Relaxed structures: Pm-3m RuAl(100) on I-42m Cu2CdGeSe4(001)

4 cells of RuAl(100) on 1 of Cu2CdGeSe4(001), with [001] along [100]; the film is strained by −3.4% and −3.4% in the plane and +3.8% along its normal. The learned potential PET-MAD placed the film on the substrate, for up to three pairs of terminations. DFT then relaxed up to 6 Å on each side of the interface, with the rest of the substrate held and the rest of the film rigid, and the same atoms of each slab alone.

The interface (16 Al, 4 Cd, 8 Cu, 4 Ge, 16 Ru and 16 Se atoms), relaxed in r2SCAN+rVV10:
64
Lattice="5.754 0 0 0 5.754 0 0 0 44.8" pbc="T T F"
Cu 2.879 0.012 6.69
Se 4.601 1.435 6.746
Se 1.166 4.33 6.744
Cd 2.874 2.876 8.198
Ge 5.753 5.752 8.272
Se 1.338 1.329 9.76
Se 4.413 4.424 9.76
Cu 2.877 0 11.009
Cu 0 2.877 11.009
Se 4.204 1.55 12.273
Se 1.55 4.204 12.273
Cd 0 0 13.768
Ge 2.877 2.877 13.768
Se 1.55 1.55 15.264
Se 4.204 4.204 15.264
Cu 2.877 0 16.528
Cu 0 2.877 16.528
Se 4.427 1.327 17.791
Se 1.327 4.427 17.791
Ge 0 0 19.287
Cd 2.877 2.877 19.287
Se 1.327 1.327 20.783
Se 4.427 4.427 20.783
Cu 5.726 2.817 22.074
Cu 2.907 0.075 22.192
Se 1.646 4.03 23.321
Se 4.005 1.9 23.415
Cd 5.378 5.543 23.517
Se 1.447 0.946 25.637
Ge 1.475 3.337 25.729
Cu 4.321 2.34 25.788
Se 4.329 5.12 26.201
Ru 2.94 0.916 27.557
Ru 5.719 0.925 27.563
Ru 2.944 3.717 27.598
Ru 5.717 3.717 27.583
Al 1.45 5.195 29.048
Al 1.452 2.311 29.163
Al 4.329 2.331 29.181
Al 4.332 5.205 29.188
Ru 0.024 0.874 30.651
Ru 2.879 0.874 30.651
Ru 0.031 3.773 30.659
Ru 2.871 3.774 30.659
Al 1.451 2.317 32.194
Al 4.328 2.321 32.178
Al 1.451 5.206 32.206
Al 4.328 5.199 32.193
Ru 0.012 0.883 33.721
Ru 2.889 0.883 33.721
Ru 0.012 3.76 33.721
Ru 2.889 3.76 33.721
Al 1.452 2.322 35.23
Al 4.329 2.322 35.23
Al 1.452 5.199 35.23
Al 4.329 5.199 35.23
Ru 0.013 0.882 36.783
Ru 2.89 0.882 36.783
Ru 0.013 3.759 36.783
Ru 2.89 3.759 36.783
Al 1.452 2.324 38.145
Al 4.329 2.324 38.145
Al 1.452 5.201 38.145
Al 4.329 5.201 38.145

The strained slab of Pm-3m RuAl(100) alone (16 Al and 16 Ru atoms), relaxed in r2SCAN+rVV10:
32
Lattice="5.754 0 0 0 5.754 0 0 0 24" pbc="T T F"
Ru 3.008 0.737 6.758
Ru 5.618 0.739 6.758
Ru 3.023 3.895 6.756
Ru 5.603 3.894 6.758
Al 1.436 2.318 8.048
Al 4.313 2.312 8.268
Al 1.436 5.192 8.266
Al 4.314 5.198 8.428
Ru 0.026 0.906 9.767
Ru 2.846 0.905 9.766
Ru 0.025 3.728 9.764
Ru 2.848 3.728 9.765
Al 1.436 2.317 11.345
Al 4.313 2.317 11.315
Al 1.436 5.193 11.316
Al 4.313 5.194 11.29
Ru 2.874 0.878 12.824
Ru 5.751 0.878 12.824
Ru 2.874 3.755 12.824
Ru 5.751 3.755 12.824
Al 1.436 2.317 14.333
Al 4.313 2.317 14.333
Al 1.436 5.194 14.333
Al 4.313 5.194 14.333
Ru 2.874 0.877 15.886
Ru 5.751 0.877 15.886
Ru 2.874 3.754 15.886
Ru 5.751 3.754 15.886
Al 1.436 2.319 17.248
Al 4.313 2.319 17.248
Al 1.436 5.196 17.248
Al 4.313 5.196 17.248
